Relaxed surfaces of Ta11Li7N16 (P2/m)

Miller indices refer to the conventional cell with roughly a = 5.3 Å, b = 3.0 Å, c = 21.0 Å, beta = 94.8°. A slab's termination, or an adsorbate's site, needn't be the most stable one. Unless it was free, the lattice is the bulk crystal's, which may come from another functional.

A (001) slab (7 Li, 16 N and 11 Ta atoms), relaxed in r2SCAN with the first 18 atoms held:
34
Lattice="3.046 0 0 0 5.2381 0 0 0 34.464" pbc="T T F"
Li 0 1.696 6.093
Li 1.523 4.34 6.069
N 1.523 2.59 7.067
N 0 5.203 7.065
Ta 1.523 0.812 8.343
Ta 0 3.463 8.259
N 1.523 4.304 9.537
N 0 1.681 9.61
Ta 1.523 2.581 10.805
Li 0 0 10.905
N 0 3.505 12.049
N 1.523 0.968 12.117
Ta 1.523 4.425 13.366
Ta 0 1.812 13.456
N 0 3.589 14.701
N 1.523 0.898 14.769
Ta 0 0 15.982
Li 1.523 2.619 15.982
N 1.523 4.341 17.197
N 0 1.647 17.265
Ta 0 3.426 18.511
Ta 1.523 0.811 18.601
N 0 1.731 19.918
N 1.523 4.276 19.853
Li 0 0.004 21.071
Ta 1.523 2.661 21.152
N 1.523 0.937 22.428
N 0 3.556 22.353
Ta 1.523 4.428 23.62
Ta 0 1.776 23.706
N 0 0.038 24.899
N 1.523 2.65 24.897
Li 1.523 0.899 25.895
Li 0 3.544 25.871

A (001) slab with H added as an adsorbate (1 H, 14 Li, 32 N and 22 Ta atoms), relaxed in r2SCAN with the first 36 atoms held:
69
Lattice="3.046 5.2381 0 -3.046 5.2381 0 0 0 34.464" pbc="T T F"
Li 0 1.696 6.093
Li -1.523 4.34 6.069
Li 1.523 4.34 6.069
Li 0 6.934 6.093
N 0 5.203 7.065
N -1.523 7.828 7.067
N 1.523 7.828 7.067
N 0 10.441 7.065
Ta 0 3.463 8.259
Ta -1.523 6.05 8.343
Ta 1.523 6.05 8.343
Ta 0 8.701 8.259
N -1.523 4.304 9.537
N 1.523 4.304 9.537
N 0 1.681 9.61
N 0 6.919 9.61
Ta -1.523 7.819 10.805
Ta 1.523 7.819 10.805
Li 0 0 10.905
Li 0 5.238 10.905
N 0 3.505 12.049
N 0 8.743 12.049
N -1.523 6.206 12.117
N 1.523 6.206 12.117
Ta -1.523 4.425 13.366
Ta 1.523 4.425 13.366
Ta 0 1.812 13.456
Ta 0 7.05 13.456
N 0 3.589 14.701
N 0 8.827 14.701
N -1.523 6.136 14.769
N 1.523 6.136 14.769
Ta 0 0 15.982
Li -1.523 2.619 15.982
Li 1.523 2.619 15.982
Ta 0 5.238 15.982
N -1.524 4.342 17.198
N 1.523 4.341 17.198
N -0.001 1.649 17.268
N 0 6.885 17.262
Ta 0 3.428 18.515
Ta -0.002 8.664 18.511
Ta -1.524 6.052 18.601
Ta 1.523 6.052 18.598
N -0.002 1.753 19.925
N -1.526 4.294 19.859
N 1.523 4.289 19.857
N -0.003 6.963 19.905
Li -0.008 0.051 21.071
Ta -1.56 2.684 21.131
Li 0.005 5.249 21.078
Ta 1.554 2.688 21.161
N -0.006 3.54 22.37
N -1.528 6.196 22.435
N 1.529 6.205 22.45
N 0.003 8.803 22.35
Ta -1.562 4.445 23.587
Ta 1.562 4.433 23.607
Ta -0.011 7.025 23.736
Ta 0.013 1.801 23.754
N 0.008 5.282 24.843
N -0.017 0.072 24.894
N -1.528 2.649 24.854
N 1.522 2.668 24.889
Li 1.505 6.135 25.867
Li -0.182 3.659 25.984
Li -1.515 5.921 26.026
Li 0.182 8.893 26.003
H -1.505 4.37 27.206

A (001) slab with H added as an adsorbate (1 H, 14 Li, 32 N and 22 Ta atoms), relaxed in r2SCAN with the first 36 atoms held:
69
Lattice="3.046 5.2381 0 -3.046 5.2381 0 0 0 34.464" pbc="T T F"
Li 0 1.696 6.093
Li -1.523 4.34 6.069
Li 1.523 4.34 6.069
Li 0 6.934 6.093
N 0 5.203 7.065
N -1.523 7.828 7.067
N 1.523 7.828 7.067
N 0 10.441 7.065
Ta 0 3.463 8.259
Ta -1.523 6.05 8.343
Ta 1.523 6.05 8.343
Ta 0 8.701 8.259
N -1.523 4.304 9.537
N 1.523 4.304 9.537
N 0 1.681 9.61
N 0 6.919 9.61
Ta -1.523 7.819 10.805
Ta 1.523 7.819 10.805
Li 0 0 10.905
Li 0 5.238 10.905
N 0 3.505 12.049
N 0 8.743 12.049
N -1.523 6.206 12.117
N 1.523 6.206 12.117
Ta -1.523 4.425 13.366
Ta 1.523 4.425 13.366
Ta 0 1.812 13.456
Ta 0 7.05 13.456
N 0 3.589 14.701
N 0 8.827 14.701
N -1.523 6.136 14.769
N 1.523 6.136 14.769
Ta 0 0 15.982
Li -1.523 2.619 15.982
Li 1.523 2.619 15.982
Ta 0 5.238 15.982
N -1.524 4.342 17.199
N 1.524 4.342 17.199
N 0 1.649 17.268
N 0 6.885 17.264
Ta 0 3.427 18.514
Ta 0 8.664 18.514
Ta -1.524 6.052 18.602
Ta 1.524 6.052 18.602
N 0 1.752 19.927
N -1.521 4.291 19.859
N 1.521 4.291 19.859
N 0 6.96 19.91
Li 0 0.057 21.078
Ta -1.552 2.684 21.143
Ta 1.552 2.684 21.143
Li 0 5.24 21.086
N 0 8.791 22.334
N 0 3.537 22.383
N -1.539 6.207 22.445
N 1.539 6.207 22.445
Ta -1.586 4.441 23.592
Ta 1.586 4.441 23.592
Ta 0 7.011 23.708
Ta 0 1.79 23.81
N 0 5.266 24.728
N -1.534 2.668 24.901
N 1.534 2.668 24.901
N 0 0.083 24.97
Li 0 8.8 25.872
Li 0 3.729 25.981
Li -1.362 6.042 26.026
Li 1.362 6.042 26.026
H 0 5.261 27.269
